Relaxed structures from a DFT study of gaseous Ru(O)H2; name: dihydridooxoruthenium

They can include metastable forms and fragments. An ion may have rearranged or come apart. Learned potentials proposed many of the starting structures.

The neutral form of Ru(O)H2 (2 H, 1 O and 1 Ru atoms, triplet), relaxed in ωB97X-D3(BJ):
4
pbc="F F F"
Ru -0.445 -0.075 -0.37
O 0.897 -0.886 -0.895
H 0.078 1.331 0.096
H -0.529 -0.37 1.17

The cation of Ru(O)H2 (2 H, 1 O and 1 Ru atoms, charge +1, quartet), relaxed in ωB97X-D3(BJ):
4
pbc="F F F"
Ru -1.083 0.15 0.47
O 0.668 -0.119 0.639
H -0.949 0.181 -1.078
H 1.365 -0.212 -0.031

The anion of Ru(O)H2 (2 H, 1 O and 1 Ru atoms, charge -1, doublet), relaxed in ωB97X-D3(BJ):
4
pbc="F F F"
Ru -0.188 -0.128 -0.124
O 1.125 -0.79 -0.908
H -0.534 1.451 -0.42
H -0.404 -0.533 1.452
